Relaxed surfaces of Co3Sc4Cd3 (P4/mmm)

Miller indices refer to the conventional cell with roughly a = 3.2 Å, c = 17.6 Å. A slab's termination, or an adsorbate's site, needn't be the most stable one. Unless it was free, the lattice is the bulk crystal's, which may come from another functional.

A (221) slab (30 Cd, 30 Co and 40 Sc atoms, net moment 0.3 μB), relaxed in r2SCAN with the first 38 atoms held:
100
Lattice="4.5086 0 0 2.2543 35.3555 0 0 0 26.0109" pbc="T T F"
Co 4.509 31.747 10.917
Sc 2.254 33.373 11.021
Co 4.509 34.924 11.12
Sc 4.509 1.12 11.219
Co 2.254 2.746 11.323
Sc 4.509 4.194 11.416
Cd 2.254 6.348 11.553
Cd 4.509 8.372 11.682
Cd 2.254 10.396 11.812
Sc 4.509 12.549 11.949
Co 2.254 13.997 12.042
Sc 4.509 15.623 12.146
Co 2.254 17.175 12.245
Sc 4.509 18.726 12.344
Co 2.254 20.352 12.448
Sc 4.509 21.8 12.54
Cd 2.254 23.954 12.678
Cd 4.509 25.978 12.807
Cd 2.254 28.002 12.937
Sc 4.509 30.155 13.074
Co 2.254 31.603 13.167
Sc 4.509 33.229 13.271
Co 2.254 34.781 13.37
Sc 2.254 0.976 13.469
Co 4.509 2.603 13.573
Sc 2.254 4.051 13.665
Cd 4.509 6.204 13.803
Cd 2.254 8.228 13.932
Cd 4.509 10.252 14.061
Sc 2.254 12.405 14.199
Co 4.509 13.853 14.292
Sc 2.254 15.48 14.395
Co 4.509 17.031 14.495
Sc 2.254 18.582 14.594
Co 4.509 20.208 14.698
Sc 2.254 21.656 14.79
Cd 4.509 23.81 14.928
Cd 2.254 25.834 15.057
Sc 4.509 12.812 7.486
Sc 4.509 15.894 7.74
Co 2.254 14.279 7.796
Co 2.254 17.466 7.93
Sc 4.509 19.053 7.925
Sc 4.509 22.197 7.989
Co 2.254 20.63 8.14
Cd 4.509 26.285 8.111
Cd 2.254 24.347 8.172
Cd 2.254 28.201 8.438
Sc 4.509 30.354 8.534
Sc 4.509 33.479 8.831
Co 2.254 31.883 8.851
Sc 2.254 1.284 9.032
Co 2.254 35.057 9.017
Sc 2.254 4.41 9.149
Cd 2.254 8.499 9.248
Co 4.509 2.861 9.257
Cd 4.509 6.541 9.314
Cd 4.509 10.409 9.475
Sc 2.254 12.617 9.689
Co 4.509 14.112 9.777
Sc 2.254 15.749 9.947
Co 4.509 17.326 9.999
Sc 2.254 18.893 10.133
Co 4.509 20.555 10.167
Sc 2.254 22.002 10.268
Cd 4.509 24.12 10.388
Cd 2.254 26.115 10.621
Cd 4.509 28.13 10.651
Sc 2.254 30.271 10.805
Cd 4.509 27.835 15.223
Sc 2.254 29.953 15.348
Co 4.509 31.399 15.448
Sc 2.254 33.062 15.482
Co 4.509 34.631 15.62
Sc 4.509 0.846 15.685
Co 2.254 2.501 15.857
Sc 4.509 3.943 15.946
Cd 4.509 8.063 15.996
Cd 2.254 6.079 16.119
Co 2.254 13.758 16.357
Sc 4.509 12.217 16.519
Cd 2.254 10.188 16.608
Sc 4.509 15.331 16.585
Co 2.254 16.907 16.602
Sc 4.509 18.482 16.786
Co 2.254 20.069 16.763
Sc 4.509 21.6 17.072
Cd 2.254 23.724 17.174
Cd 4.509 25.655 17.491
Cd 2.254 27.618 17.461
Co 2.254 31.324 17.477
Sc 4.509 29.76 17.629
Sc 4.509 32.903 17.687
Co 2.254 34.493 17.687
Sc 2.254 0.711 17.892
Co 4.509 2.305 17.877
Sc 2.254 3.822 18.23
Cd 4.509 5.925 18.309
Cd 4.509 9.418 18.515
Cd 2.254 7.646 18.859

A (209) slab (30 Cd, 30 Co and 40 Sc atoms, net moment 0.9 μB), relaxed in r2SCAN with the first 37 atoms held:
100
Lattice="3.188 0 0 0 45.4772 0 0 0 27.0724" pbc="T T F"
Co 0 34.961 11.174
Cd 1.594 27.571 11.328
Cd 0 30.15 11.371
Co 0 20.18 11.481
Sc 1.594 32.83 11.495
Sc 1.594 17.91 11.69
Co 0 15.699 11.946
Sc 1.594 13.487 12.202
Co 0 11.217 12.411
Sc 1.594 44.045 12.397
Cd 0 1.247 12.522
Cd 1.594 3.827 12.564
Cd 0 6.406 12.607
Sc 1.594 9.086 12.732
Co 0 41.913 12.718
Sc 1.594 39.643 12.927
Co 0 37.432 13.183
Sc 1.594 35.22 13.439
Sc 1.594 20.3 13.634
Co 0 32.95 13.647
Cd 0 22.98 13.758
Cd 1.594 25.56 13.801
Cd 0 28.139 13.844
Co 0 18.169 13.955
Sc 1.594 30.819 13.969
Sc 1.594 15.899 14.163
Co 0 13.687 14.419
Sc 1.594 11.476 14.676
Co 0 9.206 14.884
Sc 1.594 42.033 14.87
Cd 1.594 1.815 15.038
Cd 0 44.713 14.995
Cd 0 4.394 15.081
Sc 1.594 7.074 15.205
Co 0 39.902 15.192
Sc 1.594 37.632 15.4
Co 0 35.42 15.656
Cd 0 5.105 7.245
Sc 1.594 2.312 7.285
Cd 1.594 7.757 7.443
Cd 0 10.37 7.551
Sc 1.594 13.207 7.803
Co 0 15.353 7.783
Sc 1.594 43.726 8.031
Co 0 0.444 8.052
Co 0 41.413 8.403
Sc 1.594 24.048 8.528
Cd 0 26.836 8.506
Sc 1.594 39.166 8.566
Cd 1.594 29.467 8.712
Cd 0 32.069 8.85
Sc 1.594 34.892 8.956
Co 0 36.937 8.957
Sc 1.594 19.979 9.264
Co 0 22.177 9.296
Co 0 17.634 9.513
Cd 0 3.284 9.83
Sc 1.594 15.497 9.798
Co 0 13.221 9.929
Sc 1.594 0.623 10.011
Cd 1.594 5.836 10.04
Cd 0 8.408 10.105
Sc 1.594 11.107 10.198
Co 0 43.91 10.225
Sc 1.594 41.645 10.467
Co 0 39.432 10.696
Sc 1.594 37.204 11.023
Cd 0 25.023 11.068
Sc 1.594 22.358 11.252
Sc 1.594 33.214 15.894
Co 0 30.952 16.138
Sc 1.594 18.282 16.17
Cd 0 21.004 16.261
Cd 1.594 23.57 16.339
Co 0 16.178 16.432
Sc 1.594 28.764 16.353
Cd 0 26.108 16.544
Sc 1.594 13.933 16.584
Co 0 11.731 16.897
Sc 1.594 9.535 17.057
Co 0 7.24 17.429
Sc 1.594 39.963 17.42
Co 0 37.91 17.452
Cd 0 42.745 17.518
Cd 1.594 45.305 17.649
Sc 1.594 5.118 17.687
Cd 0 2.415 17.762
Sc 1.594 35.66 17.825
Co 0 33.447 17.957
Co 0 28.947 18.311
Sc 1.594 31.14 18.334
Co 0 14.187 18.646
Sc 1.594 16.227 18.667
Cd 0 19.069 18.794
Cd 1.594 21.666 18.94
Sc 1.594 11.977 19.049
Co 0 9.746 19.114
Cd 0 24.3 19.143
Sc 1.594 27.08 19.083
Sc 1.594 7.825 19.556

A (209) slab (30 Cd, 30 Co and 40 Sc atoms, net moment 0.6 μB), relaxed in r2SCAN with the first 37 atoms held:
100
Lattice="3.188 0 0 0 45.4772 0 0 0 27.0112" pbc="T T F"
Co 0 28.927 11.369
Cd 0 18.958 11.48
Cd 1.594 21.537 11.522
Cd 0 24.116 11.565
Co 0 14.146 11.676
Sc 1.594 26.796 11.69
Sc 1.594 11.876 11.885
Co 0 9.665 12.141
Sc 1.594 7.453 12.397
Co 0 5.183 12.605
Sc 1.594 38.011 12.592
Cd 0 40.691 12.716
Cd 0 0.372 12.802
Cd 1.594 43.27 12.759
Sc 1.594 3.052 12.927
Co 0 35.879 12.913
Sc 1.594 33.609 13.122
Co 0 31.398 13.378
Sc 1.594 29.186 13.634
Sc 1.594 14.266 13.828
Co 0 26.916 13.842
Cd 0 16.946 13.953
Cd 1.594 19.525 13.996
Cd 0 22.105 14.039
Co 0 12.135 14.15
Sc 1.594 24.784 14.163
Sc 1.594 9.865 14.358
Co 0 7.653 14.614
Sc 1.594 5.442 14.87
Co 0 3.172 15.079
Sc 1.594 35.999 15.065
Cd 0 38.679 15.19
Cd 1.594 41.258 15.233
Cd 0 43.838 15.275
Sc 1.594 1.04 15.4
Co 0 33.868 15.386
Sc 1.594 31.598 15.595
Cd 0 44.54 7.433
Sc 1.594 11.125 7.521
Sc 1.594 41.759 7.485
Cd 1.594 1.706 7.633
Cd 0 4.308 7.76
Sc 1.594 7.157 7.883
Co 0 9.198 7.978
Sc 1.594 37.685 8.226
Co 0 39.884 8.244
Co 0 35.38 8.6
Cd 0 20.958 8.796
Sc 1.594 33.136 8.759
Sc 1.594 18.267 8.863
Cd 1.594 23.542 8.906
Cd 0 26.097 9.038
Sc 1.594 28.879 9.143
Co 0 30.918 9.154
Co 0 16.301 9.401
Sc 1.594 13.886 9.473
Co 0 11.69 9.62
Sc 1.594 9.42 10.028
Cd 0 42.719 10.03
Co 0 7.177 10.12
Sc 1.594 40.06 10.205
Cd 1.594 45.265 10.225
Cd 0 2.359 10.305
Sc 1.594 5.074 10.385
Co 0 37.873 10.421
Sc 1.594 35.61 10.663
Co 0 33.4 10.893
Sc 1.594 31.173 11.22
Sc 1.594 16.303 11.413
Co 0 29.383 15.88
Sc 1.594 27.179 16.094
Co 0 24.92 16.336
Sc 1.594 12.249 16.364
Cd 0 14.969 16.453
Cd 1.594 17.532 16.529
Sc 1.594 22.736 16.55
Co 0 10.136 16.622
Cd 0 20.076 16.728
Sc 1.594 7.898 16.783
Co 0 5.664 17.092
Sc 1.594 3.414 17.318
Co 0 1.197 17.433
Co 0 31.885 17.646
Sc 1.594 33.941 17.609
Cd 0 36.744 17.712
Cd 1.594 39.325 17.848
Sc 1.594 29.628 18.03
Cd 0 41.95 17.951
Sc 1.594 44.68 17.958
Co 0 27.409 18.159
Co 0 22.914 18.509
Sc 1.594 25.107 18.535
Co 0 8.178 18.858
Sc 1.594 10.213 18.854
Cd 0 13.052 18.988
Cd 1.594 15.64 19.136
Sc 1.594 5.873 19.157
Co 0 3.635 19.328
Cd 0 18.267 19.328
Sc 1.594 21.044 19.272

A (104) slab (30 Cd, 30 Co and 40 Sc atoms), relaxed in r2SCAN with the first 38 atoms held:
100
Lattice="3.188 0 0 0 43.5361 0 0 0 27.4813" pbc="T T F"
Cd 0 8.792 11.603
Sc 1.594 11.475 11.575
Cd 0 30.561 11.603
Sc 1.594 33.243 11.575
Cd 1.594 6.215 11.707
Cd 1.594 27.983 11.707
Sc 1.594 0.955 11.838
Cd 0 3.638 11.811
Sc 1.594 22.723 11.838
Cd 0 25.406 11.811
Co 0 20.613 12.28
Co 0 42.381 12.28
Sc 1.594 18.359 12.617
Sc 1.594 40.127 12.617
Co 0 16.165 12.999
Co 0 37.933 12.999
Sc 1.594 13.972 13.38
Sc 1.594 35.74 13.38
Co 0 11.717 13.717
Co 0 33.485 13.717
Cd 0 6.925 14.187
Sc 1.594 9.608 14.159
Cd 0 28.693 14.187
Sc 1.594 31.376 14.159
Cd 1.594 4.347 14.291
Cd 1.594 26.115 14.291
Cd 0 1.77 14.394
Sc 1.594 20.855 14.422
Cd 0 23.538 14.394
Sc 1.594 42.623 14.422
Co 0 18.746 14.864
Co 0 40.514 14.864
Sc 1.594 16.491 15.201
Sc 1.594 38.259 15.201
Co 0 14.298 15.582
Co 0 36.066 15.582
Sc 1.594 12.104 15.964
Sc 1.594 33.872 15.964
Sc 1.594 21.728 7.538
Sc 1.594 43.496 7.538
Co 0 19.835 8.089
Co 0 41.603 8.089
Sc 1.594 17.613 8.282
Sc 1.594 39.381 8.282
Co 0 15.433 8.811
Co 0 37.201 8.811
Sc 1.594 13.396 8.915
Sc 1.594 35.164 8.915
Cd 0 5.462 9.021
Cd 1.594 8.048 8.986
Cd 0 10.61 8.972
Cd 0 27.23 9.021
Cd 1.594 29.816 8.986
Cd 0 32.378 8.972
Sc 1.594 2.769 9.251
Sc 1.594 24.537 9.251
Co 0 0.665 9.629
Co 0 22.433 9.629
Sc 1.594 20.163 10.13
Sc 1.594 41.931 10.13
Co 0 17.981 10.416
Co 0 39.749 10.416
Sc 1.594 15.799 10.856
Sc 1.594 37.567 10.856
Co 0 13.562 11.141
Co 0 35.331 11.141
Co 0 9.877 16.343
Co 0 31.645 16.343
Sc 1.594 7.711 16.668
Sc 1.594 29.48 16.668
Cd 1.594 2.49 16.925
Cd 1.594 24.258 16.925
Cd 0 5.057 16.984
Cd 0 21.682 17.006
Cd 0 26.825 16.984
Cd 0 43.45 17.006
Sc 1.594 18.981 17.068
Sc 1.594 40.749 17.068
Co 0 16.885 17.458
Co 0 38.653 17.458
Sc 1.594 14.623 17.711
Sc 1.594 36.391 17.711
Co 0 12.514 18.124
Co 0 34.282 18.124
Sc 1.594 10.199 18.529
Sc 1.594 31.967 18.529
Co 0 7.988 18.618
Co 0 29.756 18.618
Sc 1.594 6.16 19.475
Sc 1.594 27.928 19.475
Cd 1.594 0.71 19.622
Sc 1.594 17.012 19.581
Cd 1.594 22.478 19.622
Sc 1.594 38.78 19.581
Cd 0 3.373 19.665
Co 0 14.856 19.716
Cd 0 19.86 19.67
Cd 0 25.141 19.665
Co 0 36.624 19.716
Cd 0 41.628 19.67

A (223) slab (30 Cd, 30 Co and 40 Sc atoms, net moment 0.3 μB), relaxed in r2SCAN with the first 40 atoms held:
100
Lattice="4.5086 0 0 2.2543 35.9258 0 0 0 26.6707" pbc="T T F"
Sc 2.254 3.703 11.409
Sc 4.509 15.375 11.351
Cd 4.509 27.981 11.472
Co 2.254 16.902 11.643
Cd 4.509 5.823 11.815
Sc 4.509 18.429 11.936
Sc 2.254 30.101 11.878
Cd 2.254 7.814 12.197
Co 2.254 20.029 12.243
Co 4.509 31.526 12.151
Sc 4.509 21.454 12.516
Sc 2.254 33.126 12.458
Cd 4.509 9.806 12.579
Co 4.509 34.653 12.75
Cd 2.254 23.573 12.922
Sc 4.509 0.254 13.043
Sc 2.254 11.926 12.985
Co 2.254 1.854 13.35
Co 4.509 13.351 13.258
Cd 4.509 25.565 13.304
Sc 4.509 3.279 13.623
Sc 2.254 14.951 13.565
Cd 2.254 27.557 13.686
Co 4.509 16.478 13.857
Cd 2.254 5.398 14.029
Sc 4.509 29.676 14.092
Sc 2.254 18.004 14.15
Cd 4.509 7.39 14.411
Co 2.254 31.101 14.365
Co 4.509 19.605 14.457
Sc 2.254 21.03 14.73
Sc 4.509 32.702 14.672
Cd 2.254 9.382 14.793
Co 2.254 34.228 14.964
Cd 4.509 23.149 15.136
Sc 4.509 11.501 15.199
Sc 4.509 35.755 15.257
Co 2.254 12.926 15.472
Cd 2.254 25.141 15.518
Co 4.509 1.43 15.564
Sc 2.254 30.914 7.49
Co 4.509 32.337 7.969
Sc 2.254 33.935 8.117
Co 4.509 35.471 8.5
Sc 2.254 12.728 8.587
Cd 2.254 24.789 8.624
Cd 4.509 26.663 8.593
Sc 4.509 1.113 8.696
Co 2.254 2.641 9.11
Co 4.509 14.152 9.059
Sc 4.509 4.205 9.18
Sc 2.254 15.755 9.192
Cd 2.254 28.33 9.211
Cd 2.254 6.299 9.616
Co 4.509 17.295 9.568
Sc 4.509 30.472 9.658
Cd 4.509 8.248 9.797
Sc 2.254 18.846 9.78
Co 2.254 31.933 9.925
Co 4.509 20.375 10.208
Sc 2.254 21.917 10.23
Cd 2.254 10.111 10.267
Sc 4.509 33.527 10.292
Cd 4.509 23.92 10.406
Co 2.254 35.078 10.543
Sc 4.509 12.284 10.753
Sc 2.254 0.674 10.868
Co 2.254 13.755 11.017
Co 4.509 2.309 11.118
Cd 2.254 26.002 11.247
Sc 4.509 14.536 15.738
Sc 2.254 2.872 15.858
Co 2.254 16.059 16.062
Cd 4.509 27.214 16.191
Cd 4.509 4.987 16.301
Sc 4.509 17.607 16.315
Cd 2.254 6.975 16.44
Sc 2.254 29.215 16.379
Co 4.509 30.757 16.4
Co 2.254 19.2 16.684
Sc 2.254 32.285 16.825
Sc 4.509 20.659 16.953
Co 4.509 33.84 17.037
Cd 4.509 9.008 17.316
Cd 2.254 22.792 17.426
Sc 2.254 35.374 17.42
Sc 2.254 11.034 17.479
Co 4.509 12.591 17.494
Co 2.254 1.024 17.59
Sc 2.254 14.115 17.912
Cd 4.509 24.516 17.985
Sc 4.509 2.485 18.101
Co 4.509 15.672 18.113
Cd 2.254 26.459 18.089
Cd 2.254 4.555 18.45
Sc 2.254 17.204 18.492
Co 4.509 18.794 18.641
Cd 2.254 8.004 19.108
Sc 2.254 20.216 19.125
Cd 4.509 6.198 19.205

A (207) slab (30 Cd, 30 Co and 40 Sc atoms, net moment 4 μB), relaxed in r2SCAN with the first 37 atoms held:
100
Lattice="3.188 0 0 0 41.7486 0 0 0 28.1549" pbc="T T F"
Sc 1.594 6.732 11.708
Co 0 15.897 11.846
Cd 0 4.057 11.902
Sc 1.594 31.062 12.008
Cd 1.594 1.49 12.165
Sc 1.594 13.667 12.322
Cd 0 40.673 12.428
Co 0 28.833 12.484
Sc 1.594 37.997 12.622
Co 0 11.502 12.839
Sc 1.594 26.755 13.055
Cd 0 24.079 13.249
Co 0 35.919 13.193
Sc 1.594 9.336 13.355
Cd 1.594 21.513 13.512
Sc 1.594 33.69 13.67
Co 0 7.107 13.831
Cd 0 18.947 13.775
Sc 1.594 16.271 13.969
Co 0 31.524 14.186
Sc 1.594 5.028 14.403
Co 0 14.193 14.541
Cd 0 2.352 14.596
Sc 1.594 29.358 14.702
Cd 1.594 41.535 14.859
Sc 1.594 11.963 15.017
Cd 0 38.969 15.123
Co 0 27.129 15.178
Sc 1.594 36.293 15.316
Co 0 9.797 15.533
Sc 1.594 25.05 15.75
Cd 0 22.375 15.944
Co 0 34.215 15.888
Sc 1.594 7.632 16.049
Cd 1.594 19.809 16.207
Sc 1.594 31.985 16.364
Cd 0 17.243 16.47
Co 0 15.034 7.709
Sc 1.594 29.963 7.735
Cd 0 27.276 7.797
Cd 0 22.092 8.043
Cd 1.594 24.711 7.955
Sc 1.594 12.769 8.12
Co 0 39.251 8.076
Sc 1.594 19.336 8.383
Sc 1.594 37.122 8.392
Co 0 10.502 8.679
Sc 1.594 8.47 8.946
Co 0 34.998 8.957
Cd 0 0.545 9.172
Cd 0 5.676 9.181
Cd 1.594 3.101 9.331
Co 0 17.552 9.298
Sc 1.594 32.756 9.372
Sc 1.594 15.406 9.683
Co 0 30.53 9.714
Sc 1.594 39.788 9.965
Co 0 13.195 10.142
Sc 1.594 28.428 10.356
Cd 0 25.718 10.541
Co 0 37.612 10.521
Sc 1.594 11.01 10.712
Cd 0 20.623 10.818
Cd 1.594 23.164 10.773
Sc 1.594 35.392 11.013
Co 0 8.801 11.145
Sc 1.594 18.015 11.305
Co 0 33.201 11.457
Co 0 5.435 16.59
Sc 1.594 14.557 16.732
Co 0 29.843 16.912
Sc 1.594 3.303 17.057
Co 0 12.505 17.249
Cd 0 0.653 17.447
Sc 1.594 27.652 17.358
Sc 1.594 10.292 17.603
Cd 1.594 39.858 17.601
Cd 0 37.306 17.834
Co 0 25.431 17.851
Sc 1.594 34.61 18.02
Co 0 8.098 18.282
Sc 1.594 23.254 18.408
Sc 1.594 5.941 18.715
Co 0 32.508 18.66
Cd 1.594 18.173 19.037
Sc 1.594 30.283 18.995
Co 0 3.575 19.055
Cd 0 15.598 19.24
Cd 0 20.739 19.186
Co 0 28.045 19.415
Sc 1.594 12.784 19.473
Co 0 10.756 19.615
Sc 1.594 1.74 19.895
Sc 1.594 25.921 19.979
Sc 1.594 8.911 20.304
Co 0 23.795 20.297
Cd 0 40.813 20.285
Cd 1.594 38.244 20.418
Sc 1.594 33.049 20.646
Cd 0 35.712 20.592

A (103) slab (24 Cd, 24 Co and 32 Sc atoms), relaxed in r2SCAN with the first 32 atoms held:
80
Lattice="3.188 0 0 0 40.135 0 0 0 25.6331" pbc="T T F"
Cd 0 6.499 10.626
Cd 0 26.566 10.626
Cd 1.594 3.956 11.06
Co 0 13.99 11.06
Cd 1.594 24.024 11.06
Co 0 34.057 11.06
Cd 0 1.414 11.495
Cd 0 21.481 11.495
Sc 1.594 11.864 11.721
Sc 1.594 31.931 11.721
Sc 1.594 18.824 11.868
Sc 1.594 38.892 11.868
Co 0 9.671 12.346
Co 0 29.739 12.346
Co 0 16.789 12.578
Co 0 36.856 12.578
Sc 1.594 7.636 13.055
Sc 1.594 27.704 13.055
Sc 1.594 14.597 13.202
Sc 1.594 34.664 13.202
Cd 0 4.979 13.428
Cd 0 25.047 13.428
Cd 1.594 2.437 13.863
Co 0 12.47 13.863
Cd 1.594 22.504 13.863
Co 0 32.538 13.863
Cd 0 19.962 14.298
Cd 0 40.029 14.298
Sc 1.594 10.344 14.524
Sc 1.594 30.412 14.524
Sc 1.594 17.305 14.671
Sc 1.594 37.372 14.671
Sc 1.594 10.547 7.519
Sc 1.594 30.614 7.519
Sc 1.594 17.42 7.719
Sc 1.594 37.487 7.719
Cd 0 7.91 7.752
Cd 0 27.978 7.752
Cd 1.594 5.413 8.133
Cd 1.594 25.48 8.133
Co 0 15.601 8.442
Co 0 35.669 8.442
Cd 0 2.886 8.474
Cd 0 22.954 8.474
Sc 1.594 13.397 8.997
Sc 1.594 33.464 8.997
Sc 1.594 0.285 9.084
Sc 1.594 20.352 9.084
Co 0 11.204 9.467
Co 0 31.271 9.467
Co 0 18.302 9.712
Co 0 38.369 9.712
Sc 1.594 9.149 10.25
Sc 1.594 29.217 10.25
Sc 1.594 16.118 10.483
Sc 1.594 36.185 10.483
Co 0 8.179 15.164
Co 0 28.247 15.164
Co 0 15.291 15.371
Co 0 35.358 15.371
Sc 1.594 6.069 15.861
Sc 1.594 13.082 15.929
Sc 1.594 26.137 15.861
Sc 1.594 33.149 15.929
Co 0 11.063 16.59
Co 0 31.131 16.59
Cd 1.594 1.004 16.777
Cd 0 3.588 16.788
Cd 1.594 21.072 16.777
Cd 0 23.656 16.788
Cd 0 18.492 17.15
Cd 0 38.56 17.15
Sc 1.594 8.862 17.251
Sc 1.594 28.929 17.251
Sc 1.594 15.697 17.455
Sc 1.594 35.764 17.455
Co 0 6.764 17.697
Co 0 26.832 17.697
Co 0 13.576 17.883
Co 0 33.644 17.883
